Relaxed point defects in Y2O3 (R-3c)

Each is one defect in a periodic cell, named by the atoms that it adds and removes. Nearby atoms may have rearranged, and its site needn't be the most stable one. Unless it was free, the lattice is the bulk crystal's, which may come from another functional.

Y in place of one O atom (O35Y25, charge -3, atomic moments summing to 1.3 μB), loosely relaxed in r2SCAN:
60
Lattice="-2.892 8.3484 -5.026 -5.7839 6.6787 5.026 5.7839 6.6787 5.026" pbc="T T T"
Y -2.884 8.39 -2.987
Y 0.023 10.075 -2.078
O -4.013 13.21 -1.364
O -0.65 4.832 -1.334
O -3.718 9.857 -1.313
O -0.817 11.916 -1.16
Y -2.849 11.633 -0.333
Y -5.814 13.333 -0.134
Y -0.07 6.732 0.2
Y -0.006 3.385 0.328
Y -2.899 8.27 0.252
Y 0.037 13.37 0.483
O 1.221 1.749 1.229
O -2.055 3.116 1.18
O -4.986 8.143 1.19
O -4.678 11.781 1.234
O -7.741 13.173 1.195
O -4.907 15.15 1.155
O 0.841 15.314 1.171
O -2.205 10.203 1.345
O 1.19 11.644 1.267
O -2.043 13.141 1.305
O 0.825 5.101 1.479
O -1.73 6.981 1.682
O 1.141 8.054 1.764
Y -2.891 5.091 1.878
Y -0.025 9.944 2.073
Y -5.793 10.013 2.082
Y -2.866 15.052 2.116
Y 2.88 5.027 2.224
Y -5.849 13.469 2.573
Y 0.016 16.7 2.794
Y -2.898 11.657 2.917
Y 2.892 11.862 3.058
Y 0.02 6.679 3.166
O 1.68 13.705 3.471
O -0.997 18.531 3.517
O -3.797 6.584 3.656
O 4.931 8.58 3.714
O -1.232 15.062 3.723
O -3.647 16.553 3.653
O -4.084 10.006 3.76
O 1.694 10.12 3.83
O -0.89 11.487 3.758
O -3.852 13.539 3.799
O -4.064 20.066 3.826
O 2.095 6.405 3.913
O -0.832 8.606 3.878
Y 2.872 8.386 4.544
Y -0.091 13.387 4.628
Y -2.895 8.381 4.672
Y -2.904 18.363 4.707
Y 0.002 10.048 5.398
Y -2.993 15.063 5.37
O 1.193 8.311 6.18
O -2.047 9.882 6.286
O 0.752 11.949 6.262
O -1.789 13.394 6.285
O -2.043 16.9 6.263
Y -0.03 13.378 7.869

Y in place of one O atom (O35Y25, charge +2, atomic moments summing to 1 μB), loosely relaxed in r2SCAN:
60
Lattice="-2.892 8.3484 -5.026 -5.7839 6.6787 5.026 5.7839 6.6787 5.026" pbc="T T T"
O -1.694 10.014 -3.767
Y -2.97 8.391 -2.93
Y 0.003 10.116 -2.132
O -3.738 9.829 -1.276
O -0.807 4.967 -1.231
O -0.816 11.882 -1.176
Y -2.87 11.675 -0.366
Y -5.842 13.355 -0.14
Y 0.076 6.694 0.188
Y 0.007 3.319 0.376
Y -2.946 8.382 0.381
Y -0.017 13.369 0.428
O -2.06 3.137 1.168
O -5.001 8.19 1.186
O -4.98 15.111 1.232
O -2.106 10.23 1.301
O 1.21 11.704 1.297
O -4.696 11.8 1.266
O -7.719 13.199 1.277
O -2.09 13.173 1.26
O 0.813 15.267 1.254
O -1.719 6.819 1.401
O 0.811 5.1 1.465
O 1.025 8.125 1.548
Y -2.905 5.038 1.884
Y -5.786 9.999 2.128
Y -2.865 15.078 2.13
Y 2.894 5.043 2.196
Y -0.011 10.008 2.161
Y -5.794 13.394 2.527
Y -0.016 16.731 2.833
Y -2.854 11.683 2.909
Y 2.851 11.689 2.902
Y -0.007 6.683 3.174
O -1.01 18.6 3.522
O -1.185 4.895 3.626
O -3.719 6.587 3.583
O 4.936 8.588 3.728
O -1.23 15.052 3.727
O 2.053 6.437 3.85
O -0.865 8.588 3.847
O -4.109 10.056 3.775
O 1.678 10.077 3.813
O -0.849 11.491 3.752
O -3.864 13.561 3.766
O 2.058 13.592 3.754
O -3.758 16.508 3.772
Y -2.926 8.392 4.65
Y 2.883 8.365 4.594
Y -0.011 13.381 4.593
Y -2.947 18.373 4.653
Y -0.016 10.047 5.43
Y -2.851 15.077 5.404
O 1.182 8.333 6.219
O 0.826 11.964 6.199
O -1.723 13.357 6.246
O -2.068 9.82 6.316
O -2.034 16.945 6.276
Y -0.014 13.374 7.853
O -1.19 11.73 8.826

Y in place of one O atom (O35Y25, charge +4, atomic moments summing to 0.5 μB), loosely relaxed in r2SCAN:
60
Lattice="-2.892 8.3484 -5.026 -5.7839 6.6787 5.026 5.7839 6.6787 5.026" pbc="T T T"
O -1.69 9.965 -3.756
Y -3.024 8.363 -2.955
Y 0.003 10.129 -2.171
O -3.68 9.803 -1.286
O -0.784 5.035 -1.219
O -0.818 11.865 -1.178
Y -2.876 11.691 -0.388
Y -5.91 13.402 -0.248
Y 0.129 6.617 0.256
Y 0.02 3.264 0.395
Y -3.004 8.39 0.441
Y -0.039 13.354 0.431
O -2.041 3.12 1.17
O -5.021 8.208 1.176
O -4.75 11.841 1.249
O -2.086 10.241 1.278
O 1.229 11.73 1.322
O -7.644 13.215 1.304
O -2.125 13.178 1.252
O -5.021 15.057 1.264
O 0.797 15.252 1.265
O -1.686 6.842 1.371
O 0.792 5.083 1.501
O 1.008 8.113 1.532
Y -2.881 5.039 1.786
Y -5.802 9.981 2.14
Y -2.86 15.092 2.136
Y 2.903 5.058 2.218
Y 0.009 10.013 2.182
Y -5.724 13.31 2.495
Y -0.019 16.747 2.838
Y -2.811 11.679 2.904
Y 2.855 11.676 2.908
Y -0.024 6.701 3.239
O -3.694 6.628 3.521
O -1.037 18.63 3.49
O -1.227 4.903 3.609
O 4.94 8.598 3.734
O -1.245 15.053 3.726
O -4.109 10.077 3.773
O 1.683 10.079 3.828
O -0.835 11.492 3.755
O -3.927 13.54 3.77
O 2.145 13.609 3.79
O -3.794 16.487 3.791
O -4.081 20.086 3.811
O 2.038 6.432 3.855
O -0.869 8.606 3.867
Y -2.93 8.421 4.629
Y 2.878 8.357 4.6
Y -0.002 13.385 4.571
Y -2.974 18.356 4.649
Y -2.831 15.086 5.419
Y -0.005 10.06 5.454
O 1.187 8.336 6.233
O 0.842 11.989 6.178
O -1.715 13.348 6.231
O -2.074 9.802 6.341
O -2.035 16.956 6.282
Y -0.021 13.366 7.836

Y in place of one O atom (O35Y25, charge -2, atomic moments summing to 0.7 μB), loosely relaxed in r2SCAN:
60
Lattice="-2.892 8.3484 -5.026 -5.7839 6.6787 5.026 5.7839 6.6787 5.026" pbc="T T T"
Y -2.883 8.39 -2.973
Y 0.022 10.074 -2.077
O -4.018 13.222 -1.351
O -3.705 9.844 -1.309
O -0.742 4.85 -1.239
O -0.827 11.92 -1.167
Y -2.855 11.648 -0.322
Y -5.815 13.346 -0.095
Y -0.013 6.775 0.17
Y -2.909 8.314 0.28
Y 0.001 3.385 0.363
Y 0.022 13.378 0.459
O 1.219 1.742 1.238
O -2.064 3.138 1.18
O -5.002 8.17 1.2
O -7.765 13.168 1.195
O -4.91 15.171 1.166
O 0.837 15.301 1.192
O 1.199 11.661 1.251
O -4.682 11.78 1.261
O -2.044 13.14 1.304
O -2.225 10.204 1.356
O 0.836 5.127 1.472
O -1.787 6.783 1.454
O 1.131 8.085 1.714
Y -2.929 5.013 2.012
Y -5.79 10.027 2.127
Y -0.032 9.965 2.059
Y -2.875 15.052 2.121
Y 2.895 5.023 2.213
Y -5.861 13.481 2.566
Y 0.016 16.678 2.804
Y -2.896 11.671 2.927
Y 2.88 11.829 2.938
Y 0.025 6.656 3.13
O -0.981 18.516 3.54
O -3.772 6.589 3.639
O 1.749 13.644 3.567
O 4.938 8.579 3.735
O -1.223 15.055 3.728
O -3.653 16.544 3.681
O -0.854 8.582 3.809
O -4.101 10.034 3.786
O 1.715 10.14 3.826
O -0.881 11.482 3.752
O -3.832 13.55 3.801
O -4.066 20.08 3.81
O 2.079 6.423 3.891
Y 2.878 8.391 4.553
Y -0.086 13.376 4.631
Y -2.903 8.387 4.685
Y -2.91 18.376 4.66
Y 0.004 10.041 5.371
Y -2.94 15.08 5.381
O 1.192 8.316 6.184
O 0.79 11.944 6.236
O -2.031 9.871 6.285
O -1.77 13.393 6.287
O -2.039 16.933 6.273
Y -0.022 13.395 7.864

Y in place of one O atom (O35Y25, charge -4, atomic moments summing to 0.7 μB), loosely relaxed in r2SCAN:
60
Lattice="-2.892 8.3484 -5.026 -5.7839 6.6787 5.026 5.7839 6.6787 5.026" pbc="T T T"
Y -2.92 8.422 -2.98
Y 0.035 10.078 -1.994
O -0.651 4.798 -1.352
O -3.827 9.854 -1.274
O -0.81 11.929 -1.149
Y -2.857 11.616 -0.354
Y -5.734 13.373 -0.114
Y -2.877 8.264 0.242
Y -0.02 3.369 0.323
Y -0.058 6.696 0.263
Y 0.041 13.355 0.494
O -2.085 3.096 1.127
O -4.974 8.143 1.175
O -4.66 11.789 1.25
O -7.707 13.21 1.207
O 0.818 15.318 1.168
O 1.176 1.756 1.252
O -2.167 10.178 1.314
O 1.222 11.64 1.26
O -2.008 13.08 1.33
O 0.864 5.063 1.449
O -5.125 15.206 1.397
O -1.712 7.004 1.726
O 1.177 8.022 1.828
Y -2.863 5.086 1.883
Y -2.914 15.045 1.981
Y 0.005 9.914 2.076
Y -5.785 10.002 2.066
Y 2.882 5.054 2.224
Y -5.862 13.445 2.621
Y -0.033 16.722 2.77
Y -2.876 11.632 2.912
Y 2.896 11.853 3.062
Y -0.018 6.664 3.282
O -1.137 4.729 3.491
O 1.692 13.69 3.468
O -0.974 18.586 3.51
O -3.589 16.604 3.613
O -3.784 6.589 3.674
O 4.926 8.567 3.691
O -1.259 15.047 3.651
O -4.074 9.974 3.755
O 1.701 10.135 3.823
O -0.87 11.515 3.755
O -3.845 13.493 3.793
O -4.04 20.083 3.828
O 2.108 6.377 3.92
O -0.864 8.689 3.86
Y 2.858 8.374 4.512
Y -0.111 13.424 4.609
Y -2.886 8.37 4.735
Y -2.86 18.394 4.702
Y -3.041 15.084 5.301
Y -0.001 10.081 5.393
O 1.183 8.352 6.154
O 0.771 11.976 6.238
O -2.026 16.902 6.235
O -2.037 9.886 6.324
O -1.785 13.412 6.269
Y -0.003 13.376 7.856

One O vacancy (O77Y52, charge +2), relaxed in r2SCAN:
129
Lattice="11.5679 -3.3394 5.026 8.6759 1.6697 -10.0519 2.892 8.3484 10.0519" pbc="T T T"
Y 8.526 1.655 -8.048
O 13.631 0.173 -6.263
O 7.965 3.053 -6.305
Y 17.344 -0.006 -5.403
Y 11.691 -0.188 -5.29
Y 14.473 1.683 -4.64
Y 8.53 1.669 -4.511
O 18.121 -1.5 -3.769
O 9.895 0.035 -3.839
O 6.559 1.484 -3.764
O 12.371 1.468 -3.838
O 9.573 3.502 -3.833
O 12.783 5.012 -3.76
O 15.67 0.019 -3.74
Y 11.588 3.349 -2.881
Y 8.682 4.994 -2.155
Y 5.79 -0.016 -2.132
Y 11.568 0.023 -2.094
Y 17.349 0.018 -2.11
Y 14.473 5.002 -2.119
O 16.172 -1.672 -1.254
O 7.861 -0.184 -1.296
O 13.615 -0.202 -1.269
O 10.719 1.879 -1.256
O 7.483 3.32 -1.27
O 13.267 3.323 -1.253
O 10.72 4.808 -1.253
O 16.52 4.787 -1.251
O 4.93 1.847 -1.226
O 16.513 1.862 -1.243
O 13.617 6.876 -1.241
Y 2.883 1.636 -0.403
Y 8.684 1.665 -0.352
Y 14.466 1.662 -0.359
Y 20.269 1.667 -0.394
Y 11.574 6.669 -0.364
Y 14.463 -1.686 0.381
Y 5.818 3.335 0.382
Y 11.575 3.333 0.388
Y 17.367 3.323 0.376
O 18.565 1.608 1.224
O 21.099 3.112 1.245
O 6.658 5.208 1.247
O 18.223 5.201 1.241
O 12.419 -1.877 1.257
O 3.693 0.187 1.345
O 9.522 0.189 1.27
O 15.282 0.188 1.273
O 1.212 1.623 1.336
O 6.981 1.655 1.269
O 12.757 1.657 1.272
O 9.533 3.129 1.273
O 15.322 3.114 1.272
O 3.744 3.155 1.264
O 12.422 5.215 1.265
O 9.897 6.717 1.292
O 15.673 6.659 1.252
O 12.461 8.173 1.324
Y 8.699 5.009 2.147
Y 14.478 4.991 2.13
Y 20.265 5 2.114
Y 5.799 -0.024 2.153
Y 11.562 -0.017 2.157
Y 17.306 0.02 2.169
Y 3.01 1.843 2.791
Y 8.678 1.669 2.904
Y 14.439 1.656 2.902
Y 17.376 6.649 2.867
Y 5.801 6.665 2.887
Y 11.598 6.668 2.908
O 19.396 3.518 3.742
O 10.741 -1.503 3.817
O 7.472 -0.001 3.786
O 13.264 -0.025 3.8
O 10.715 1.436 3.797
O 16.492 1.449 3.787
O 4.943 1.477 3.773
O 7.851 3.549 3.781
O 13.61 3.529 3.777
O 2.06 3.557 3.759
O 4.594 4.994 3.763
O 10.384 5.017 3.782
O 16.157 5.003 3.772
O 21.951 5.002 3.779
O 13.633 6.449 3.785
O 7.843 6.474 3.769
O 19.411 6.464 3.754
O 10.861 8.622 3.798
Y 17.353 3.324 4.642
Y 8.671 8.326 4.629
Y 11.553 3.325 4.652
Y 5.814 3.353 4.673
Y 11.582 -0.009 5.426
Y 14.452 4.93 5.396
Y 2.912 5.008 5.409
Y 8.696 5.012 5.414
Y 20.213 4.967 5.362
O 9.548 -0.242 6.319
O 6.64 1.869 6.292
O 12.417 1.872 6.287
O 9.879 3.334 6.289
O 15.68 3.325 6.279
O 6.652 4.802 6.299
O 12.422 4.79 6.285
O 18.194 4.794 6.273
O 15.313 6.846 6.287
O 3.752 6.881 6.272
O 9.562 6.914 6.251
O 7.001 8.324 6.263
Y 11.595 6.674 7.146
Y 8.686 1.663 7.165
Y 14.449 1.734 7.173
Y 5.788 6.667 7.163
Y 17.389 6.667 7.175
Y 11.559 3.34 7.922
O 10.378 1.651 8.793
O 13.619 3.141 8.792
O 10.722 5.229 8.772
O 16.522 5.209 8.787
O 7.486 6.68 8.803
O 13.276 6.69 8.776
O 4.938 8.131 8.801
Y 8.685 4.996 9.666
Y 14.472 5.013 9.665
Y 5.8 6.655 10.431
Y 11.572 6.674 10.413
O 12.775 5.006 11.291
O 9.528 6.473 11.299
Y 14.463 4.995 12.924

One interstitial Y atom (O78Y53, charge +3), relaxed in r2SCAN:
131
Lattice="11.5679 -3.3394 5.026 8.6759 1.6697 -10.0519 2.892 8.3484 10.0519" pbc="T T T"
Y 8.72 1.719 -7.948
O 13.643 0.181 -6.259
O 10.331 1.622 -6.316
O 7.81 3.082 -6.301
Y 11.592 0 -5.394
Y 17.347 0.035 -5.401
Y 8.713 1.696 -4.641
Y 14.46 1.667 -4.62
O 18.135 -1.666 -3.782
O 9.858 -0.01 -3.785
O 15.678 -0.034 -3.755
O 12.407 1.471 -3.768
O 9.547 3.54 -3.798
O 12.781 5.012 -3.766
O 6.77 1.442 -3.496
Y 11.579 3.356 -2.881
Y 5.785 3.343 -2.809
Y 8.673 5.005 -2.211
Y 11.558 0.027 -2.132
Y 17.33 0.053 -2.098
Y 14.471 5.009 -2.14
Y 5.784 0 -1.717
O 13.666 -0.216 -1.292
O 10.726 1.89 -1.253
O 16.487 1.873 -1.268
O 16.507 4.773 -1.285
O 16.298 -1.823 -1.237
O 7.875 -0.202 -1.165
O 7.483 3.415 -1.192
O 13.261 3.358 -1.243
O 10.693 4.823 -1.236
O 13.615 6.866 -1.229
O 4.938 1.916 -1.143
Y 2.858 1.669 -0.364
Y 8.688 1.715 -0.365
Y 14.45 1.678 -0.37
Y 20.252 1.656 -0.443
Y 11.603 6.664 -0.38
Y 14.424 -1.655 0.385
Y 11.579 3.332 0.375
Y 17.34 3.294 0.371
Y 5.777 3.353 0.448
O 21.091 3.093 1.148
O 12.413 -1.856 1.234
O 15.336 0.187 1.242
O 18.545 1.594 1.198
O 12.767 1.651 1.248
O 18.152 5.211 1.172
O 9.731 6.833 1.243
O 3.747 0.207 1.266
O 9.52 0.237 1.292
O 1.198 1.692 1.274
O 6.975 1.665 1.267
O 3.726 3.133 1.285
O 9.543 3.136 1.274
O 15.301 3.119 1.259
O 12.363 5.226 1.297
O 6.651 5.268 1.281
O 15.651 6.646 1.258
O 12.361 8.136 1.281
Y 20.244 5.008 1.722
Y 11.557 0 2.146
Y 8.699 4.956 2.103
Y 14.47 4.984 2.137
Y 5.78 0.002 2.183
Y 8.677 8.349 2.516
Y 17.339 6.678 2.819
Y 2.909 1.678 2.905
Y 8.671 1.671 2.899
Y 14.448 1.654 2.886
Y 5.741 6.631 2.927
Y 11.636 6.665 2.926
O 19.259 3.568 3.501
O 21.979 4.874 3.503
O 19.487 6.584 3.499
O 2.059 3.547 3.746
O 7.81 3.611 3.732
O 10.718 -1.499 3.789
O 7.487 0.011 3.801
O 13.248 -0.002 3.771
O 4.934 1.452 3.802
O 10.705 1.461 3.787
O 16.481 1.469 3.803
O 13.621 3.539 3.773
O 4.588 4.988 3.758
O 10.351 5.043 3.76
O 16.17 5.019 3.789
O 13.632 6.48 3.768
O 7.894 6.676 3.788
O 10.519 8.502 3.79
Y 11.568 3.343 4.626
Y 17.315 3.313 4.646
Y 5.781 3.326 4.662
Y 20.239 5.01 4.75
Y 8.682 8.349 5.308
Y 11.572 0.015 5.395
Y 2.927 5.01 5.395
Y 8.681 4.975 5.406
Y 14.437 5.01 5.399
O 3.799 6.907 6.221
O 9.542 -0.271 6.325
O 6.647 1.879 6.271
O 12.419 1.889 6.256
O 9.865 3.329 6.257
O 15.698 3.388 6.321
O 6.634 4.84 6.268
O 12.386 4.83 6.265
O 18.402 4.856 6.268
O 15.288 6.878 6.29
O 9.433 6.774 6.559
O 6.94 8.484 6.554
Y 17.284 6.693 7.131
Y 8.681 1.67 7.159
Y 14.443 1.663 7.152
Y 5.777 6.683 7.237
Y 11.581 6.681 7.239
Y 11.573 3.339 7.874
O 10.377 1.675 8.791
O 13.606 3.133 8.791
O 16.559 5.222 8.776
O 13.269 6.713 8.799
O 10.778 5.17 8.868
O 7.421 6.664 8.888
O 4.878 8.121 8.863
Y 8.677 4.973 9.627
Y 14.467 5.019 9.618
Y 5.777 6.669 10.492
Y 11.566 6.713 10.482
O 12.824 5.023 11.222
O 9.467 6.517 11.243
Y 14.468 5.006 12.873

One interstitial O atom (O79Y52, charge -2), relaxed in r2SCAN:
131
Lattice="11.5679 -3.3394 5.026 8.6759 1.6697 -10.0519 2.892 8.3484 10.0519" pbc="T T T"
Y 8.645 1.707 -7.88
O 13.633 0.195 -6.251
O 7.844 3.152 -6.259
O 10.387 1.68 -6.248
Y 11.624 0.039 -5.363
Y 17.357 -0.021 -5.387
Y 8.677 1.677 -4.632
Y 14.611 1.705 -4.383
O 15.647 -0.249 -3.939
O 18.219 -1.464 -3.757
O 6.609 1.511 -3.792
O 12.768 5.003 -3.786
O 9.872 0.013 -3.738
O 12.462 1.462 -3.714
O 9.532 3.535 -3.739
Y 11.585 3.339 -2.876
O 15.704 1.837 -2.333
Y 14.466 4.997 -2.182
Y 11.573 0.002 -2.103
Y 5.778 0.066 -2.142
Y 17.232 0.1 -2.08
Y 8.708 4.994 -2.046
O 16.108 -1.699 -1.268
O 4.903 1.888 -1.271
O 7.497 3.309 -1.265
O 13.278 3.354 -1.256
O 13.591 -0.251 -1.225
O 7.82 -0.196 -1.247
O 10.722 1.878 -1.242
O 16.495 4.748 -1.23
O 10.789 4.821 -1.24
O 13.647 6.879 -1.242
Y 14.601 1.613 -0.417
Y 2.882 1.7 -0.375
Y 8.684 1.672 -0.358
Y 11.597 6.695 -0.357
Y 20.224 1.671 -0.311
O 16.861 1.158 -0.156
Y 5.785 3.324 0.272
Y 14.414 -1.703 0.387
Y 11.627 3.336 0.374
Y 17.371 3.307 0.443
O 6.627 5.197 1.228
O 12.368 -1.886 1.269
O 3.748 0.225 1.279
O 9.51 0.197 1.288
O 1.196 1.681 1.274
O 6.971 1.679 1.278
O 12.738 1.678 1.288
O 9.546 3.146 1.251
O 21.17 3.144 1.296
O 3.743 3.16 1.251
O 15.289 3.153 1.272
O 12.43 5.233 1.279
O 18.206 5.218 1.284
O 9.896 6.699 1.266
O 15.667 6.695 1.272
O 12.432 8.172 1.278
O 15.075 0.075 1.444
O 18.728 1.872 1.454
Y 17.288 0.148 1.884
Y 8.684 5.02 2.112
Y 14.472 5.024 2.145
Y 11.571 0.007 2.159
Y 20.251 4.974 2.16
Y 5.772 0.016 2.255
Y 2.88 1.683 2.902
Y 8.667 1.689 2.901
Y 14.418 1.673 2.894
Y 5.781 6.671 2.871
Y 11.587 6.702 2.905
Y 17.379 6.695 2.929
O 16.515 1.496 3.694
O 7.834 3.596 3.716
O 4.545 5.049 3.746
O 7.836 6.502 3.74
O 19.439 6.456 3.742
O 10.738 -1.465 3.786
O 13.217 0.038 3.84
O 4.9 1.469 3.813
O 10.697 1.479 3.796
O 19.432 3.548 3.839
O 2.021 3.555 3.777
O 13.584 3.578 3.781
O 10.373 5.032 3.769
O 16.16 5.02 3.781
O 21.955 5.011 3.794
O 13.632 6.509 3.789
O 10.728 8.559 3.789
O 7.494 0.042 3.854
Y 17.358 3.333 4.634
Y 5.771 3.358 4.564
Y 8.669 8.378 4.642
Y 11.545 3.356 4.656
Y 11.55 0.004 5.436
Y 2.903 5.01 5.408
Y 8.645 5.039 5.384
Y 14.444 5.019 5.403
Y 20.244 5.031 5.43
O 6.71 2.135 6.1
O 6.602 4.894 6.246
O 9.514 -0.204 6.29
O 12.384 1.89 6.3
O 15.643 3.332 6.259
O 9.852 3.377 6.271
O 12.402 4.81 6.305
O 18.184 4.781 6.279
O 3.732 6.888 6.3
O 9.526 6.902 6.274
O 15.275 6.873 6.312
O 6.985 8.338 6.281
Y 8.622 1.682 7.109
Y 14.442 1.677 7.161
Y 17.33 6.641 7.169
Y 5.784 6.696 7.186
Y 11.556 6.69 7.179
Y 11.524 3.325 7.922
O 10.299 1.624 8.786
O 13.565 3.137 8.802
O 10.697 5.207 8.814
O 16.458 5.157 8.798
O 7.493 6.701 8.81
O 13.24 6.683 8.82
O 4.929 8.162 8.817
Y 8.653 5.002 9.701
Y 14.425 4.996 9.685
Y 5.799 6.709 10.453
Y 11.545 6.679 10.452
O 12.742 5 11.321
O 9.511 6.49 11.342
Y 14.447 5.012 12.955

One Y vacancy (O78Y51, charge -3), relaxed in r2SCAN:
129
Lattice="11.5679 -3.3394 5.026 8.6759 1.6697 -10.0519 2.892 8.3484 10.0519" pbc="T T T"
Y 8.676 1.67 -7.723
O 10.538 1.642 -6.528
O 13.575 0.231 -6.304
Y 17.343 0.003 -5.428
Y 11.425 0.071 -5.374
Y 14.428 1.655 -4.685
O 18.193 -1.428 -3.824
O 15.634 0.003 -3.813
O 12.42 1.455 -3.773
O 12.767 5.009 -3.768
O 10.035 -0.251 -3.708
O 6.363 1.434 -3.707
O 9.642 3.809 -3.724
Y 5.837 3.32 -2.907
Y 11.526 3.307 -2.911
Y 17.332 0.023 -2.192
Y 5.747 0.014 -2.142
Y 11.578 -0.048 -2.149
Y 8.712 5.04 -2.149
Y 14.441 4.982 -2.136
O 19.351 -0.026 -1.51
O 16.179 -1.669 -1.267
O 16.485 1.891 -1.274
O 16.491 4.814 -1.256
O 7.803 -0.22 -1.231
O 13.65 -0.22 -1.245
O 10.74 1.844 -1.248
O 4.93 1.9 -1.237
O 13.276 3.319 -1.244
O 7.494 3.37 -1.243
O 10.747 4.796 -1.238
O 13.625 6.854 -1.24
Y 20.249 1.534 -0.351
Y 2.879 1.683 -0.402
Y 8.678 1.668 -0.43
Y 14.465 1.654 -0.367
Y 11.577 6.678 -0.392
Y 14.521 -1.695 0.385
Y 5.785 3.347 0.359
Y 11.57 3.331 0.361
Y 17.382 3.332 0.361
O 3.804 0.248 1.167
O 9.535 0.206 1.245
O 1.221 1.668 1.201
O 6.993 1.672 1.231
O 9.519 3.127 1.238
O 3.736 3.189 1.218
O 12.446 5.184 1.226
O 9.867 6.592 1.18
O 12.394 8.121 1.212
O 12.455 -1.881 1.284
O 15.312 0.205 1.272
O 12.775 1.67 1.262
O 18.555 1.685 1.256
O 15.325 3.131 1.257
O 21.055 3.253 1.251
O 6.62 5.213 1.274
O 18.16 5.217 1.273
O 15.644 6.692 1.269
Y 5.787 0.006 2.117
Y 11.582 0 2.139
Y 8.669 4.997 2.131
Y 14.47 5 2.135
Y 20.207 5.046 2.163
Y 2.911 1.701 2.83
Y 11.572 6.64 2.839
Y 8.681 1.667 2.865
Y 14.487 1.669 2.891
Y 5.814 6.692 2.919
Y 17.31 6.708 2.92
O 10.61 8.42 3.524
O 7.47 0.002 3.729
O 4.958 1.494 3.736
O 2.048 3.564 3.739
O 13.619 6.466 3.741
O 10.72 -1.453 3.755
O 13.251 0.027 3.769
O 10.722 1.47 3.76
O 16.513 1.495 3.787
O 7.821 3.527 3.762
O 13.62 3.537 3.773
O 19.388 3.578 3.784
O 4.59 5.026 3.779
O 10.372 4.967 3.75
O 16.151 5.003 3.769
O 21.928 5.015 3.778
O 7.853 6.475 3.769
O 19.356 6.484 3.794
Y 5.78 3.347 4.656
Y 11.579 3.327 4.665
Y 17.36 3.359 4.67
Y 8.814 8.424 4.688
Y 11.552 -0.026 5.432
Y 2.838 4.978 5.407
Y 8.675 5.035 5.384
Y 20.285 5.015 5.44
Y 14.453 5.064 5.409
O 9.453 -0.142 6.194
O 6.614 1.862 6.272
O 12.41 1.862 6.288
O 9.872 3.353 6.284
O 15.661 3.382 6.297
O 6.642 4.786 6.282
O 12.414 4.788 6.295
O 18.23 4.795 6.304
O 3.705 6.851 6.312
O 9.519 6.866 6.295
O 15.411 6.853 6.269
O 6.912 8.264 6.282
Y 8.667 1.69 7.154
Y 14.467 1.703 7.162
Y 5.765 6.64 7.18
Y 11.565 6.702 7.163
Y 17.384 6.672 7.171
Y 11.561 3.328 7.939
O 10.36 1.662 8.787
O 13.619 3.152 8.798
O 10.716 5.184 8.839
O 16.508 5.209 8.814
O 7.451 6.654 8.808
O 4.935 8.136 8.797
O 13.271 6.653 8.854
Y 8.656 5.01 9.691
Y 14.476 4.999 9.715
Y 11.567 6.679 10.43
Y 5.76 6.708 10.463
O 12.767 5.037 11.348
O 9.521 6.468 11.322
Y 14.458 5.007 12.972
